Relaxed structures from a DFT study of interstitial Cu in SiC (P63mc)

They can include metastable forms and reference structures, such as a clean host or a free molecule. Learned potentials proposed many of the starting structures, and made any amorphous part.

A periodic cell (C48CuSi48, net moment 1 μB), relaxed in HSE06:
97
Lattice="0 0 10.0772 9.2335 5.3309 0 0 10.6619 0" pbc="T T T"
Si 4.626 2.671 0.004
Si 3.086 5.348 0.009
Si 6.144 5.331 0.009
Si 1.543 7.992 0.003
Si 4.63 7.988 0.009
Si 7.692 8.003 0.003
Si 6.174 10.661 0.009
Si 9.232 10.679 0.009
Si 7.688 13.319 0.009
Cu 1.536 0.887 1.276
C 1.538 2.74 1.923
C 4.642 2.68 1.893
C 3.079 5.334 1.897
C 6.147 5.332 1.896
C 9.165 5.291 1.922
C 1.536 7.964 1.892
C 4.616 7.99 1.896
C 7.665 8.01 1.892
C 3.141 10.625 1.923
C 6.159 10.662 1.897
C 9.227 10.665 1.896
C 7.691 13.32 1.896
Si 7.656 4.421 2.545
Si 1.534 4.479 2.545
Si 4.614 4.453 2.536
Si 3.083 7.1 2.536
Si 6.141 7.101 2.535
Si 4.645 9.753 2.545
Si 7.69 9.783 2.536
Si 6.163 12.432 2.536
Si 9.22 12.43 2.536
Si 3.16 1.825 2.604
Si 9.143 7.156 2.603
Si 1.534 9.672 2.603
C 4.61 4.442 4.424
C 7.68 4.435 4.427
C 1.534 4.453 4.428
C 3.076 7.109 4.424
C 6.153 7.104 4.424
C 4.623 9.766 4.428
C 7.693 9.773 4.424
C 6.151 12.435 4.424
C 9.228 12.44 4.424
C 3.08 1.779 4.457
C 9.223 7.11 4.456
C 1.535 9.765 4.456
Si 1.536 2.68 5.056
Si 4.627 2.672 5.065
Si 3.076 5.335 5.055
Si 6.147 5.33 5.055
Si 9.217 5.322 5.056
Si 1.536 7.98 5.064
Si 4.617 7.991 5.055
Si 7.678 8.003 5.064
Si 3.088 10.654 5.056
Si 6.157 10.66 5.055
Si 9.228 10.666 5.055
Si 7.689 13.322 5.055
C 1.533 2.671 6.936
C 4.618 2.667 6.94
C 3.072 5.332 6.936
C 6.145 5.327 6.936
C 9.219 5.323 6.935
C 1.534 7.986 6.94
C 4.614 7.99 6.936
C 7.682 7.998 6.94
C 3.079 10.655 6.936
C 6.154 10.658 6.936
C 9.226 10.664 6.936
C 7.686 13.322 6.936
Si 1.535 0.887 7.518
Si 3.083 3.561 7.548
Si 7.681 6.222 7.548
Si 3.078 8.873 7.549
Si 9.223 8.892 7.549
Si 4.625 11.552 7.548
Si 9.228 14.204 7.547
Si 6.158 3.556 7.564
Si 1.537 6.213 7.564
Si 4.614 6.218 7.561
Si 6.148 8.887 7.564
Si 7.691 11.549 7.561
C 1.546 0.893 9.383
C 3.106 3.578 9.447
C 7.671 6.233 9.446
C 0 8.859 9.446
C 3.09 8.86 9.447
C 9.217 8.909 9.447
C 4.651 11.563 9.447
C 6.163 3.559 9.462
C 1.544 6.221 9.462
C 4.622 6.223 9.459
C 6.159 8.89 9.462
C 7.7 11.554 9.459
Si 1.543 2.764 10.009
Si 9.153 5.285 10.007
Si 3.165 10.618 10.009

A periodic cell (C48CuSi48, charge -1), relaxed in HSE06:
97
Lattice="0 0 10.0772 9.2335 5.3309 0 0 10.6619 0" pbc="T T T"
Si 0.01 5.327 0.013
Si 3.086 5.329 0.013
Si 6.172 5.337 0.013
Si 4.619 8.007 0.014
Si 6.158 10.669 0.014
Si 7.708 13.337 0.013
C 1.539 2.694 1.859
C 3.084 5.331 1.897
C 6.153 5.338 1.897
C 1.546 7.962 1.872
C 4.62 7.99 1.897
C 7.668 8.017 1.873
C 3.104 10.646 1.861
C 6.161 10.665 1.898
C 9.231 10.665 1.897
C 4.644 13.342 1.871
C 7.701 13.32 1.897
C 9.207 15.976 1.861
Si 3.101 1.791 2.477
Si 1.538 4.445 2.495
Si 4.615 4.449 2.524
Si 3.083 7.098 2.521
Si 6.148 7.106 2.527
Si 9.203 7.116 2.473
Si 1.531 9.742 2.474
Si 4.621 9.769 2.494
Si 7.689 9.781 2.523
Si 6.162 12.433 2.522
Si 9.228 12.433 2.526
Si 7.689 15.1 2.497
Cu 1.542 0.89 3.949
C 3.152 1.821 4.441
C 4.609 4.441 4.419
C 7.647 4.415 4.407
C 1.529 4.471 4.406
C 3.069 7.101 4.418
C 6.14 7.104 4.421
C 9.136 7.134 4.431
C 1.513 9.675 4.429
C 4.636 9.751 4.406
C 7.684 9.769 4.419
C 6.151 12.434 4.419
C 9.221 12.427 4.42
Si 3.083 5.334 5.041
Si 6.135 5.333 5.042
Si 4.609 7.979 5.042
Si 6.161 10.664 5.041
Si 9.215 10.664 5.042
Si 7.687 13.308 5.042
Si 4.643 2.68 5.061
Si 1.539 2.77 5.125
Si 9.127 5.269 5.117
Si 1.528 7.956 5.056
Si 7.655 8.006 5.056
Si 3.168 10.609 5.124
C 4.627 2.671 6.944
C 3.081 5.332 6.928
C 6.155 5.332 6.931
C 1.537 7.979 6.938
C 4.615 7.993 6.929
C 7.68 8.002 6.939
C 6.159 10.663 6.928
C 9.23 10.661 6.929
C 7.695 13.325 6.93
C 1.538 2.681 6.97
C 9.223 5.324 6.966
C 3.092 10.651 6.97
Si 3.096 3.566 7.576
Si 6.167 3.56 7.573
Si 1.54 6.207 7.569
Si 4.619 6.22 7.567
Si 7.681 6.229 7.575
Si 0.003 8.867 7.575
Si 3.079 8.864 7.576
Si 6.147 8.891 7.57
Si 9.217 8.895 7.577
Si 1.542 11.55 7.562
Si 4.637 11.559 7.576
Si 7.696 11.551 7.567
C 3.103 3.561 9.455
C 6.182 3.569 9.457
C 1.55 6.21 9.457
C 4.629 6.226 9.462
C 7.7 6.237 9.455
C 0.019 8.879 9.455
C 3.084 8.877 9.452
C 6.154 8.898 9.458
C 9.231 8.892 9.453
C 1.554 11.556 9.457
C 4.637 11.568 9.454
C 7.707 11.556 9.462
Si 1.545 2.689 10.07
Si 9.228 5.327 10.075
Si 1.55 7.984 10.071
Si 7.691 8.01 10.071
Si 3.105 10.653 10.07
Si 4.642 13.341 10.071

A periodic cell (C48CuSi48, charge +1), relaxed in DD-RSH-CAM:
97
Lattice="0 0 10.0772 9.2335 5.3309 0 0 10.6619 0" pbc="T T T"
Si 4.621 2.669 0.006
Si 3.082 5.346 0.011
Si 6.139 5.328 0.011
Si 1.538 7.99 0.005
Si 4.625 7.985 0.011
Si 7.688 8 0.005
Si 6.17 10.659 0.011
Si 9.228 10.676 0.011
Si 7.684 13.316 0.011
Cu 1.537 0.888 1.276
C 1.538 2.739 1.923
C 4.642 2.681 1.894
C 3.08 5.334 1.897
C 6.147 5.333 1.897
C 9.165 5.292 1.922
C 1.536 7.964 1.893
C 4.615 7.991 1.897
C 7.665 8.011 1.893
C 3.14 10.626 1.924
C 6.159 10.663 1.897
C 9.227 10.665 1.897
C 7.691 13.32 1.897
Si 7.657 4.421 2.541
Si 1.535 4.479 2.541
Si 4.614 4.454 2.533
Si 3.084 7.1 2.533
Si 6.141 7.102 2.533
Si 4.646 9.754 2.541
Si 7.69 9.784 2.533
Si 6.164 12.432 2.533
Si 9.22 12.43 2.533
Si 3.161 1.826 2.6
Si 9.143 7.156 2.599
Si 1.534 9.673 2.599
C 4.611 4.442 4.424
C 7.682 4.436 4.426
C 1.536 4.454 4.427
C 3.077 7.11 4.424
C 6.154 7.105 4.424
C 4.625 9.767 4.427
C 7.695 9.773 4.424
C 6.152 12.436 4.424
C 9.229 12.441 4.424
C 3.081 1.78 4.456
C 9.225 7.111 4.455
C 1.536 9.766 4.455
Si 1.537 2.681 5.052
Si 4.628 2.673 5.061
Si 3.078 5.335 5.051
Si 6.149 5.33 5.051
Si 9.218 5.322 5.052
Si 1.537 7.981 5.061
Si 4.618 7.992 5.051
Si 7.68 8.003 5.061
Si 3.09 10.653 5.052
Si 6.159 10.661 5.05
Si 9.23 10.666 5.051
Si 7.69 13.323 5.051
C 1.537 2.673 6.934
C 4.622 2.669 6.939
C 3.077 5.334 6.934
C 6.15 5.33 6.934
C 9.225 5.327 6.933
C 1.538 7.989 6.939
C 4.618 7.993 6.934
C 7.687 8 6.939
C 3.083 10.658 6.934
C 6.158 10.661 6.934
C 9.231 10.665 6.934
C 7.691 13.324 6.934
Si 1.538 0.888 7.525
Si 3.086 3.561 7.553
Si 6.16 3.557 7.569
Si 1.538 6.214 7.569
Si 4.616 6.219 7.566
Si 7.684 6.223 7.553
Si 3.079 8.874 7.553
Si 6.151 8.887 7.569
Si 9.225 8.892 7.553
Si 4.627 11.554 7.553
Si 7.694 11.55 7.566
Si 9.231 14.205 7.553
C 1.539 0.89 9.384
C 3.1 3.575 9.448
C 7.666 6.229 9.448
C 3.084 8.857 9.448
C 9.212 8.905 9.448
C 4.645 11.56 9.448
C 9.227 14.187 9.448
C 6.157 3.556 9.463
C 1.539 6.218 9.463
C 4.617 6.22 9.46
C 6.154 8.887 9.463
C 7.695 11.551 9.46
Si 1.538 2.761 10.013
Si 9.149 5.283 10.012
Si 3.16 10.615 10.012

A periodic cell (C48CuSi48, net moment 1 μB), relaxed in DD-RSH-CAM:
97
Lattice="0 0 10.0772 9.2335 5.3309 0 0 10.6619 0" pbc="T T T"
Si 0.008 5.329 0.011
Si 3.086 5.331 0.012
Si 6.167 5.335 0.012
Si 4.62 8.003 0.012
Si 6.16 10.668 0.012
Si 7.704 13.334 0.012
C 1.541 2.68 1.881
C 3.085 5.327 1.898
C 6.157 5.338 1.898
C 1.544 7.949 1.873
C 4.615 7.993 1.897
C 7.657 8.023 1.874
C 3.092 10.655 1.881
C 6.158 10.668 1.898
C 9.23 10.661 1.898
C 4.656 13.349 1.872
C 7.703 13.323 1.898
C 9.222 15.985 1.883
Si 3.145 1.816 2.465
Si 1.539 4.449 2.512
Si 4.62 4.454 2.525
Si 3.086 7.092 2.523
Si 6.14 7.107 2.528
Si 9.161 7.143 2.458
Si 1.533 9.691 2.46
Si 4.624 9.768 2.511
Si 7.684 9.787 2.525
Si 6.169 12.435 2.523
Si 9.225 12.426 2.528
Si 7.688 15.099 2.514
Cu 1.534 0.885 3.773
C 3.138 1.812 4.441
C 4.612 4.443 4.419
C 7.659 4.422 4.417
C 1.532 4.468 4.417
C 3.074 7.099 4.419
C 6.142 7.104 4.421
C 9.154 7.14 4.438
C 1.527 9.689 4.438
C 4.635 9.755 4.416
C 7.685 9.774 4.419
C 6.154 12.435 4.419
C 9.223 12.429 4.42
Si 3.083 5.334 5.046
Si 6.139 5.333 5.047
Si 4.611 7.982 5.046
Si 6.161 10.664 5.046
Si 9.218 10.664 5.046
Si 7.689 13.311 5.047
Si 4.644 2.681 5.059
Si 1.533 2.756 5.106
Si 9.144 5.279 5.105
Si 1.532 7.952 5.06
Si 7.653 8.012 5.06
Si 3.154 10.611 5.106
C 4.624 2.669 6.943
C 3.081 5.33 6.933
C 6.154 5.332 6.934
C 1.536 7.983 6.943
C 4.613 7.994 6.933
C 7.682 8 6.943
C 6.157 10.664 6.933
C 9.23 10.659 6.933
C 7.695 13.324 6.934
C 1.537 2.675 6.958
C 9.225 5.326 6.958
C 3.085 10.655 6.958
Si 1.541 0.889 7.566
Si 3.091 3.561 7.575
Si 1.54 6.207 7.571
Si 4.619 6.22 7.572
Si 7.683 6.226 7.576
Si 0.001 8.87 7.576
Si 3.078 8.87 7.576
Si 6.147 8.89 7.571
Si 9.221 8.891 7.576
Si 4.63 11.556 7.575
Si 7.697 11.55 7.572
Si 6.166 14.221 7.572
C 0.001 3.56 9.46
C 3.098 3.56 9.46
C 1.55 6.211 9.458
C 4.628 6.225 9.465
C 7.7 6.232 9.463
C 0.015 8.881 9.463
C 3.084 8.881 9.46
C 6.155 8.896 9.459
C 1.55 11.555 9.455
C 4.633 11.563 9.46
C 7.706 11.555 9.465
C 6.177 14.227 9.457
Si 0.001 0.001 10.075
Si 1.545 2.678 10.071
Si 1.549 7.982 10.068
Si 7.688 8.01 10.068
Si 3.093 10.659 10.071
Si 4.641 13.34 10.067

A periodic cell (C48CuSi48, net moment 1 μB), relaxed in DD-RSH-CAM:
97
Lattice="0 0 10.0772 9.2335 5.3309 0 0 10.6619 0" pbc="T T T"
Si 4.626 2.671 0.004
Si 3.086 5.348 0.009
Si 6.144 5.331 0.009
Si 1.543 7.992 0.003
Si 4.63 7.988 0.009
Si 7.692 8.003 0.003
Si 6.174 10.661 0.009
Si 9.232 10.679 0.009
Si 7.688 13.319 0.009
Cu 1.536 0.887 1.276
C 1.538 2.74 1.923
C 4.642 2.68 1.893
C 3.079 5.334 1.897
C 6.147 5.332 1.896
C 9.165 5.291 1.922
C 1.536 7.964 1.892
C 4.616 7.99 1.896
C 7.665 8.01 1.892
C 3.141 10.625 1.923
C 6.159 10.662 1.897
C 9.227 10.665 1.896
C 7.691 13.32 1.896
Si 7.656 4.421 2.545
Si 1.534 4.479 2.545
Si 4.614 4.453 2.536
Si 3.083 7.1 2.536
Si 6.141 7.101 2.535
Si 4.645 9.753 2.545
Si 7.69 9.783 2.536
Si 6.163 12.432 2.536
Si 9.22 12.43 2.536
Si 3.16 1.825 2.604
Si 9.143 7.156 2.603
Si 1.534 9.672 2.603
C 4.61 4.442 4.424
C 7.68 4.435 4.427
C 1.534 4.453 4.428
C 3.076 7.109 4.424
C 6.153 7.104 4.424
C 4.623 9.766 4.428
C 7.693 9.773 4.424
C 6.151 12.435 4.424
C 9.228 12.44 4.424
C 3.08 1.779 4.457
C 9.223 7.11 4.456
C 1.535 9.765 4.456
Si 1.536 2.68 5.056
Si 4.627 2.672 5.065
Si 3.076 5.335 5.055
Si 6.147 5.33 5.055
Si 9.217 5.322 5.056
Si 1.536 7.98 5.064
Si 4.617 7.991 5.055
Si 7.678 8.003 5.064
Si 3.088 10.654 5.056
Si 6.157 10.66 5.055
Si 9.228 10.666 5.055
Si 7.689 13.322 5.055
C 1.533 2.671 6.936
C 4.618 2.667 6.94
C 3.072 5.332 6.936
C 6.145 5.327 6.936
C 9.219 5.323 6.935
C 1.534 7.986 6.94
C 4.614 7.99 6.936
C 7.682 7.998 6.94
C 3.079 10.655 6.936
C 6.154 10.658 6.936
C 9.226 10.664 6.936
C 7.686 13.322 6.936
Si 1.535 0.887 7.518
Si 3.083 3.561 7.548
Si 7.681 6.222 7.548
Si 3.078 8.873 7.549
Si 9.223 8.892 7.549
Si 4.625 11.552 7.548
Si 9.228 14.204 7.547
Si 6.158 3.556 7.564
Si 1.537 6.213 7.564
Si 4.614 6.218 7.561
Si 6.148 8.887 7.564
Si 7.691 11.549 7.561
C 1.546 0.893 9.383
C 3.106 3.578 9.447
C 7.671 6.233 9.446
C 0 8.859 9.446
C 3.09 8.86 9.447
C 9.217 8.909 9.447
C 4.651 11.563 9.447
C 6.163 3.559 9.462
C 1.544 6.221 9.462
C 4.622 6.223 9.459
C 6.159 8.89 9.462
C 7.7 11.554 9.459
Si 1.543 2.764 10.009
Si 9.153 5.285 10.007
Si 3.165 10.618 10.009

A periodic cell (C48CuSi48, charge -1), relaxed in DD-RSH-CAM with forces of up to 0.10 eV/Å left:
97
Lattice="0 0 10.0772 9.2335 5.3309 0 0 10.6619 0" pbc="T T T"
Si 0.021 5.34 0.01
Si 3.102 5.34 0.01
Si 6.179 5.344 0.012
Si 4.634 8.009 0.01
Si 6.175 10.677 0.01
Si 7.718 13.339 0.012
C 1.542 2.678 1.879
C 3.088 5.324 1.896
C 6.16 5.34 1.897
C 1.546 7.945 1.871
C 4.614 7.995 1.896
C 7.655 8.026 1.871
C 3.091 10.655 1.879
C 6.156 10.671 1.895
C 9.232 10.657 1.897
C 4.657 13.349 1.87
C 7.706 13.324 1.897
C 9.223 15.985 1.885
Si 3.146 1.816 2.469
Si 1.538 4.446 2.519
Si 4.622 4.452 2.529
Si 3.084 7.088 2.527
Si 6.137 7.107 2.531
Si 9.153 7.146 2.461
Si 1.532 9.683 2.462
Si 4.621 9.769 2.518
Si 7.68 9.787 2.528
Si 6.168 12.437 2.528
Si 9.224 12.421 2.531
Si 7.686 15.098 2.522
Cu 1.524 0.88 3.765
C 3.123 1.803 4.441
C 4.601 4.436 4.419
C 7.648 4.415 4.418
C 1.52 4.461 4.416
C 3.061 7.093 4.418
C 6.13 7.097 4.419
C 9.143 7.133 4.435
C 1.515 9.683 4.435
C 4.622 9.748 4.415
C 7.673 9.766 4.418
C 6.142 12.428 4.419
C 9.211 12.421 4.419
Si 4.634 2.675 5.063
Si 1.524 2.75 5.112
Si 3.074 5.328 5.051
Si 6.13 5.328 5.052
Si 9.135 5.273 5.111
Si 1.522 7.946 5.062
Si 4.601 7.976 5.051
Si 7.642 8.006 5.062
Si 3.144 10.605 5.112
Si 6.151 10.658 5.05
Si 9.208 10.657 5.051
Si 7.679 13.305 5.052
C 4.619 2.666 6.942
C 3.076 5.327 6.933
C 6.152 5.329 6.936
C 1.531 7.98 6.943
C 4.607 7.991 6.934
C 7.676 7.997 6.943
C 6.151 10.662 6.933
C 9.225 10.656 6.935
C 7.692 13.323 6.936
C 1.532 2.673 6.962
C 9.224 5.325 6.96
C 3.08 10.652 6.962
Si 1.541 0.89 7.565
Si 3.091 3.559 7.57
Si 1.538 6.207 7.563
Si 4.618 6.218 7.565
Si 7.685 6.226 7.573
Si 0.002 8.872 7.573
Si 3.075 8.869 7.572
Si 6.145 8.89 7.563
Si 9.219 8.89 7.572
Si 4.628 11.558 7.57
Si 7.695 11.55 7.564
Si 6.165 14.22 7.567
C 1.566 0.904 9.459
C 0.018 3.571 9.46
C 3.113 3.571 9.459
C 1.566 6.22 9.455
C 4.644 6.234 9.462
C 7.716 6.241 9.463
C 0.03 8.892 9.463
C 3.101 8.891 9.46
C 6.17 8.906 9.455
C 4.649 11.571 9.459
C 7.722 11.564 9.462
C 6.195 14.237 9.457
Si 0.015 0.008 10.076
Si 1.559 2.686 10.069
Si 1.562 7.99 10.066
Si 7.701 8.019 10.066
Si 3.105 10.668 10.069
Si 4.655 13.348 10.064
